Relaxed surfaces of AgCu2PSe4 (I-42m)

Miller indices refer to the conventional cell with roughly a = 5.7 Å, c = 10.3 Å. A slab's termination, or an adsorbate's site, needn't be the most stable one. Unless it was free, the lattice is the bulk crystal's, which may come from another functional.

A (001) slab (3 Ag, 6 Cu, 3 P and 12 Se atoms), relaxed in r2SCAN+rVV10:
24
Lattice="5.7636 0 0 0 5.7636 0 0 0 29.873" pbc="T T F"
Se 1.785 1.525 8.366
Cu 0 2.882 8.356
Se 3.979 4.238 8.366
Ag 0 0 9.637
P 2.882 2.882 9.785
Se 4.179 1.602 11.13
Se 1.584 4.162 11.13
Cu 2.882 0 12.344
Cu 0 2.882 12.365
Se 1.283 1.278 13.585
Se 4.481 4.486 13.585
P 0 0 14.936
Ag 2.882 2.882 14.936
Se 4.481 1.278 16.288
Se 1.283 4.486 16.288
Cu 2.882 0 17.529
Cu 0 2.882 17.508
Se 1.584 1.602 18.743
Se 4.179 4.162 18.743
P 2.882 2.882 20.088
Ag 0 0 20.236
Se 3.979 1.525 21.507
Cu 0 2.882 21.517
Se 1.785 4.238 21.507

A (001) slab (3 Ag, 6 Cu, 3 P and 12 Se atoms), relaxed in r2SCAN+rVV10 with the first 8 atoms held:
24
Lattice="5.7636 0 0 0 5.7636 0 0 0 28.5216" pbc="T T F"
Se 4.162 1.602 12.358
Se 1.602 4.162 12.358
Cu 2.882 0 13.585
Cu 0 2.882 13.585
Se 1.28 1.28 14.813
Se 4.483 4.483 14.813
P 0 0 16.164
Ag 2.882 2.882 16.164
Se 4.905 0.858 7.369
Se 0.858 4.905 7.369
Cu 2.882 0 8.33
Cu 0 2.882 8.33
Se 1.628 1.628 9.645
Se 4.136 4.136 9.645
Ag 0 0 10.996
P 2.882 2.882 10.994
Se 4.482 1.282 17.537
Se 1.282 4.482 17.537
Cu 2.882 0 18.751
Cu 0 2.882 18.751
Se 1.686 1.686 20.02
Se 4.078 4.078 20.02
Ag 0 0 20.783
P 2.882 2.882 21.51

A (101) slab (6 Ag, 12 Cu, 6 P and 24 Se atoms), relaxed in r2SCAN+rVV10 with the first 22 atoms held:
48
Lattice="6.5735 0 0 -1.52 10.3604 0 0 0 29.4944" pbc="T T F"
Se 1.06 4.113 11.492
Se 3.587 9.294 11.492
Ag 4.047 1.232 12.231
Ag 0 6.413 12.231
Se 1.582 0.653 12.971
Se 4.109 5.833 12.971
Cu 0.76 2.836 13.489
Cu 3.287 8.016 13.489
Se 5.107 2.497 14.289
Se 1.06 7.678 14.289
P 4.047 4.439 14.747
P 0 9.619 14.747
Se 1.864 4.079 15.206
Se 4.391 9.259 15.206
Cu 4.807 0.862 16.005
Cu 0.76 6.042 16.005
Se 2.58 0.166 16.524
Se 5.107 5.346 16.524
Ag 1.52 2.465 17.263
Ag 4.047 7.645 17.263
Se 5.629 1.885 18.002
Se 1.582 7.065 18.002
Se 2.273 9.536 7.86
Se 0.123 4.706 7.981
Ag 6.049 0.074 8.251
Cu 3.635 1.204 8.988
Se 3.342 6.384 9.087
Se 1.247 1.473 9.188
Cu -0.912 6.437 9.199
P 0.034 3.366 9.654
P 2.427 8.301 9.76
Se 4.445 2.941 10.238
Se 0.226 8.128 10.291
Cu 3.238 4.916 10.935
Cu -0.854 10.205 10.869
Cu 5.043 4.124 18.581
Cu 0.889 9.269 18.604
Se 2.72 3.787 19.142
Se 5.172 8.941 19.285
P 5.614 0.555 19.82
P 1.557 5.612 19.753
Se 3.379 0.335 20.27
Cu 1.781 2.105 20.371
Se -0.513 5.16 20.437
Cu 4.601 7.01 20.403
Ag 2.079 8.499 21.29
Se -0.062 1.46 21.571
Se 2.718 6.173 21.606

A (213) slab (6 Ag, 12 Cu, 6 P and 24 Se atoms), relaxed in r2SCAN+rVV10 with the first 18 atoms held:
48
Lattice="6.5735 0 0 2.5267 12.6377 0 0 0 26.4963" pbc="T T F"
Se 5.107 0.73 11.047
Cu 7.334 5.105 11.325
Se 1.582 2.896 11.718
P 4.047 7.077 11.84
Se 5.107 5.113 12.193
Se 1.864 6.929 12.404
Cu 7.334 9.048 12.356
Ag 4.047 11.019 12.872
Se 5.107 8.616 13.109
Cu 4.807 0.353 13.387
Se 8.156 10.782 13.78
P 1.52 2.325 13.903
Se 2.58 0.361 14.255
Cu 4.807 4.296 14.418
Se 5.911 2.177 14.467
Ag 1.52 6.268 14.934
Se 2.58 3.864 15.172
Cu 4.807 8.239 15.45
P 6.891 3.91 7.399
Se 6.835 12.356 7.626
Se 4.567 3.846 7.788
Se 1.038 1.862 7.955
Cu 3.383 1.857 8.009
Cu 3.472 5.517 8.882
Se 1.151 5.363 8.986
Ag 6.62 7.611 9.236
Se 4.074 7.669 9.659
P 6.607 11.867 9.693
Cu 3.306 9.878 9.968
Se 7.574 9.833 10.112
Cu 0.695 1.277 10.216
Ag 4.112 3.214 10.414
Se 4.425 11.816 10.37
Se 5.605 6.007 15.828
P 8.114 10.309 15.979
Se 2.602 8.276 16.343
Se 5.862 10.266 16.41
Cu 4.787 12.551 16.608
Ag 4.997 1.381 16.909
Se 2.534 11.827 17.226
Cu 2.283 3.173 17.499
P 5.512 5.139 17.953
Cu 1.937 6.779 17.982
Ag 6.036 8.502 18.119
Se 6.517 3.189 18.172
Se 2.969 1.144 18.407
Se 3.373 5.036 18.649
Se 6.61 6.478 19.396

A (102) slab (6 Ag, 12 Cu, 6 P and 24 Se atoms), relaxed in r2SCAN+rVV10:
48
Lattice="5.7636 0 0 0 15.4688 0 0 0 24.3153" pbc="T T F"
Se 1.976 2.12 6.968
Se 1.073 5.673 7.109
P 5.55 7.54 7.325
Se 1.307 9.247 7.333
Se 1.548 13.296 7.476
Ag 0.472 0.282 7.88
Cu 0.46 3.51 7.951
Cu 0.412 11.291 8.047
Se 4.048 11.308 9.013
Ag 2.749 5.528 9.077
Cu 2.524 1.693 9.189
Cu 2.761 9.267 9.201
P 2.874 13.274 9.232
Se 4.405 7.553 9.308
Se 4.095 15.203 9.333
Se 4.39 3.379 9.423
Ag 0.035 11.264 10.954
Cu 5.704 15.053 11.094
Se 1.285 1.58 11.229
Se 1.498 9.055 11.218
Se 1.638 13.32 11.161
P 5.693 3.399 11.258
Se 1.228 5.267 11.276
Cu 5.693 7.241 11.284
Cu 2.812 5.225 13.031
Se 4.109 7.199 13.039
Se 4.38 3.411 13.098
P 2.811 9.067 13.057
Se 4.167 10.886 13.087
Cu 2.822 12.881 13.221
Se 4.52 14.614 13.154
Ag 2.916 1.201 13.361
Se 1.508 9.086 14.893
Se 1.523 4.913 15.008
Se 1.213 12.731 14.983
Cu 5.643 3.199 15.115
Cu 5.406 10.772 15.127
P 5.755 14.66 15.083
Ag 5.63 6.938 15.238
Se 1.166 1.157 15.303
Cu 3.294 1.174 16.268
Cu 3.341 8.956 16.365
Ag 3.354 12.183 16.436
Se 4.43 14.638 16.84
Se 4.189 3.218 16.982
P 2.668 4.925 16.99
Se 3.954 6.793 17.207
Se 4.858 10.346 17.348

A (001) slab (2 Ag, 4 Cu, 2 P and 8 Se atoms), relaxed in r2SCAN:
16
Lattice="5.79 0 0 0 5.79 0 0 0 24.7813" pbc="T T F"
Se 1.791 1.546 8.385
Cu 0 2.895 8.36
Se 3.999 4.244 8.385
Ag 0 0 9.639
P 2.895 2.895 9.812
Se 4.198 1.613 11.152
Se 1.592 4.177 11.152
Cu 2.895 0 12.373
Cu 0 2.895 12.409
Se 1.303 1.282 13.629
Se 4.487 4.508 13.629
P 0 0 14.969
Ag 2.895 2.895 15.142
Cu 2.895 0 16.421
Se 4.686 1.349 16.396
Se 1.104 4.441 16.396

A (001) slab with H added as an adsorbate (4 Ag, 8 Cu, 1 H, 4 P and 16 Se atoms), relaxed in r2SCAN with the first 18 atoms held:
33
Lattice="5.79 5.79 0 -5.79 5.79 0 0 0 24.7813" pbc="T T F"
Cu 0 2.895 7.11
Se -1.791 4.244 7.135
Se 3.999 4.244 7.135
Se -3.999 7.336 7.135
Se 1.791 7.336 7.135
Cu 0 8.685 7.11
Ag 0 0 8.389
Ag 0 5.79 8.389
P -2.895 2.895 8.562
P 2.895 2.895 8.562
Se -1.592 1.613 9.902
Se 1.592 4.177 9.902
Se -1.592 7.403 9.902
Se 1.592 9.967 9.902
Cu -2.895 5.79 11.123
Cu 2.895 5.79 11.123
Cu 0 2.895 11.159
Cu 0 8.685 11.159
Se 1.295 7.062 12.324
Se -1.33 4.494 12.391
Se -4.504 7.057 12.358
Se 4.461 4.471 12.454
P -5.748 5.786 13.739
P 0.002 5.784 13.655
Ag 2.901 8.554 13.883
Ag -2.759 8.809 14.182
Se -4.512 4.54 15.106
Se 1.103 4.506 15.126
Cu 2.883 5.882 15.145
Se -1.052 1.35 15.18
Cu -3.162 6.412 15.243
Se -0.961 7.079 15.159
H 2.11 2.114 15.497

A (001) slab (4 Ag, 8 Cu, 4 P and 16 Se atoms), relaxed in r2SCAN with the first 18 atoms held:
32
Lattice="5.79 5.79 0 -5.79 5.79 0 0 0 24.7813" pbc="T T F"
Cu 0 2.895 7.11
Se -1.791 4.244 7.135
Se 3.999 4.244 7.135
Se -3.999 7.336 7.135
Se 1.791 7.336 7.135
Cu 0 8.685 7.11
Ag 0 0 8.389
Ag 0 5.79 8.389
P -2.895 2.895 8.562
P 2.895 2.895 8.562
Se -1.592 1.613 9.902
Se 1.592 4.177 9.902
Se -1.592 7.403 9.902
Se 1.592 9.967 9.902
Cu -2.895 5.79 11.123
Cu 2.895 5.79 11.123
Cu 0 2.895 11.159
Cu 0 8.685 11.159
Se -1.306 4.508 12.376
Se 4.495 4.516 12.373
Se -4.482 7.075 12.381
Se 1.297 7.066 12.377
P 0.003 0.006 13.712
P -0.007 5.789 13.712
Ag 2.891 2.925 13.9
Ag 2.895 8.677 13.895
Se -1.103 1.347 15.141
Se 1.093 4.448 15.146
Se -1.113 7.141 15.134
Se 1.099 10.227 15.135
Cu -2.898 5.783 15.166
Cu 2.894 5.786 15.16

A (001) slab with Cl added as an adsorbate (4 Ag, 1 Cl, 8 Cu, 4 P and 16 Se atoms, net moment 1 μB), relaxed in r2SCAN with the first 18 atoms held:
33
Lattice="5.79 5.79 0 -5.79 5.79 0 0 0 24.7813" pbc="T T F"
Cu 0 2.895 7.11
Se -1.791 4.244 7.135
Se 3.999 4.244 7.135
Se -3.999 7.336 7.135
Se 1.791 7.336 7.135
Cu 0 8.685 7.11
Ag 0 0 8.389
Ag 0 5.79 8.389
P -2.895 2.895 8.562
P 2.895 2.895 8.562
Se -1.592 1.613 9.902
Se 1.592 4.177 9.902
Se -1.592 7.403 9.902
Se 1.592 9.967 9.902
Cu -2.895 5.79 11.123
Cu 2.895 5.79 11.123
Cu 0 2.895 11.159
Cu 0 8.685 11.159
Se 1.229 1.28 12.383
Se -1.343 4.504 12.366
Se 1.344 7.076 12.365
Se -1.232 10.298 12.383
P 0.001 5.791 13.666
Ag -2.895 8.683 13.694
P 5.788 5.789 13.828
Ag -2.9 2.9 13.919
Se 0.962 4.32 14.99
Se -0.96 7.26 14.992
Se -4.338 4.81 15.217
Se 4.328 6.77 15.211
Cu 3.163 4.781 15.742
Cu -3.16 6.795 15.732
Cl 2.896 2.9 17.063
